Relaxed structures: Ca6PtO8

One point defect at a time was put into Ca6PtO8: O vacancy (6-fold site); O interstitial; Li interstitial. The perfect cell has 30 atoms. Its lattice was held, and the atoms relaxed.

A neutral O vacancy (6-fold site) in Ca6PtO8 (Fm-3m), 30-atom cell, spin-polarized, relaxed in PBEsol (VASP):
{"group": "P-4m2", "cell": {"a": 6.654, "c": 9.41}, "sites": [["Ca", "2e", 0, 0, 0.2438], ["Ca", "2f", 0.5, 0.5, 0.2478], ["Ca", "4h", 0.2508, 0.2508, 0], ["Ca", "4i", 0.2546, 0.2546, 0.5], ["O", "1a", 0, 0, 0], ["O", "1b", 0.5, 0.5, 0], ["O", "1c", 0.5, 0.5, 0.5], ["O", "2g", 0, 0.5, 0.0273], ["O", "2g", 0, 0.5, 0.4737], ["O", "8l", 0.2222, 0.2772, 0.2507], ["Pt", "2g", 0, 0.5, 0.2503]]}

A neutral O vacancy (6-fold site) in Ca6PtO8 (Fm-3m), 30-atom cell, spin-polarized, relaxed in r2SCAN (VASP):
{"group": "P-4m2", "cell": {"a": 6.698, "c": 9.472}, "sites": [["Ca", "2e", 0, 0, 0.245], ["Ca", "2f", 0.5, 0.5, 0.2484], ["Ca", "4h", 0.2506, 0.2506, 0], ["Ca", "4i", 0.2537, 0.2537, 0.5], ["O", "1a", 0, 0, 0], ["O", "1b", 0.5, 0.5, 0], ["O", "1c", 0.5, 0.5, 0.5], ["O", "2g", 0, 0.5, 0.0279], ["O", "2g", 0, 0.5, 0.4723], ["O", "8l", 0.2214, 0.2786, 0.2502], ["Pt", "2g", 0, 0.5, 0.2501]]}

A neutral O interstitial in Ca6PtO8 (Fm-3m), 30-atom cell, relaxed in PBEsol (VASP):
31
Lattice="0 -4.7052 -4.7052 0 -4.7052 4.7052 -9.4105 0 0" pbc="T T T"
O -1.922 -4.712 -4.296
O -9.376 -4.712 -2.645
Ca -0.035 -7.041 -2.366
Ca -7.048 -4.712 -2.376
Ca -0.035 -2.383 -2.366
O -2.379 -7.055 -2.344
O -2.379 -2.368 -2.344
O -4.738 -4.712 -2.085
Ca -2.423 -4.712 -2.148
O -0.026 -7.344 -0.016
Ca -2.468 -7.159 0.007
Ca -7.09 -7.057 -0.017
O -4.767 -6.775 0.003
O -6.849 -4.712 -0.03
Pt -4.781 -4.712 -0.01
O -2.703 -4.712 0.034
O -4.767 -2.649 0.003
Ca -7.09 -2.367 -0.017
Ca -2.468 -2.264 0.007
O -0.026 -2.08 -0.016
O -4.772 -4.712 2.045
Ca -2.351 -4.712 2.215
O -7.09 -7.063 2.335
Ca -7.096 -4.712 2.313
O -7.09 -2.36 2.335
Ca -4.738 -7.031 2.367
Ca -4.738 -2.393 2.367
O -0.026 -4.712 2.616
O -3.152 -4.712 4.295
Pt -9.358 -4.712 4.685
O -7.323 -4.712 4.658

A neutral O interstitial in Ca6PtO8 (Fm-3m), 30-atom cell, relaxed in r2SCAN (VASP):
31
Lattice="0 -4.736 -4.736 0 -4.736 4.736 -9.4719 0 0" pbc="T T T"
O -1.939 -4.743 -4.334
O -9.438 -4.743 -2.663
O -2.394 -7.103 -2.359
Ca -0.035 -7.09 -2.381
Ca -7.095 -4.743 -2.39
O -2.394 -2.383 -2.359
Ca -0.035 -2.395 -2.381
Ca -2.43 -4.743 -2.169
O -4.768 -4.743 -2.096
O -0.025 -7.395 -0.016
Ca -2.482 -7.203 0.007
Ca -7.135 -7.101 -0.017
O -4.799 -6.815 0.003
O -6.89 -4.743 -0.029
Pt -4.811 -4.743 -0.01
O -2.72 -4.743 0.031
O -4.799 -2.67 0.003
Ca -7.135 -2.384 -0.017
Ca -2.482 -2.282 0.007
O -0.025 -2.09 -0.016
O -4.804 -4.743 2.053
Ca -2.374 -4.743 2.233
Ca -7.141 -4.743 2.329
O -7.136 -7.109 2.351
Ca -4.768 -7.08 2.382
O -7.136 -2.376 2.351
Ca -4.768 -2.405 2.382
O -0.027 -4.743 2.637
O -3.185 -4.743 4.327
Pt -9.418 -4.743 4.718
O -7.378 -4.743 4.691

A neutral Li interstitial in Ca6PtO8 (Fm-3m), 30-atom cell, spin-polarized, relaxed in PBEsol (VASP):
31
Lattice="0 -4.7052 -4.7052 0 -4.7052 4.7052 -9.4105 0 0" pbc="T T T"
O -0.002 -4.699 -2.647
Ca -7.07 -4.699 -2.352
Ca -2.346 -4.699 -2.352
O -4.708 -4.699 -2.032
O -4.708 -7.404 -0.023
O -0.002 -7.327 -0.021
Ca -7.042 -7.062 -0.021
Ca -2.374 -7.063 -0.021
O -6.784 -4.699 -0.006
Pt -4.708 -4.699 0.034
O -2.632 -4.699 -0.005
Ca -7.042 -2.335 -0.021
Ca -2.374 -2.335 -0.021
O -0.002 -2.07 -0.021
O -4.708 -1.994 -0.023
O -4.708 -4.699 2.158
O -7.067 -7.055 2.331
Ca -4.708 -7.068 2.326
O -2.349 -7.055 2.331
Ca -0.003 -7.056 2.332
Ca -7.087 -4.699 2.306
Ca -2.329 -4.699 2.306
O -7.067 -2.343 2.331
Ca -4.708 -2.33 2.326
O -2.349 -2.343 2.331
Ca -0.003 -2.342 2.332
O -0.003 -4.699 2.607
Li -4.71 -4.699 4.438
O -7.32 -4.699 4.683
O -2.093 -4.699 4.684
Pt -0.002 -4.699 4.684
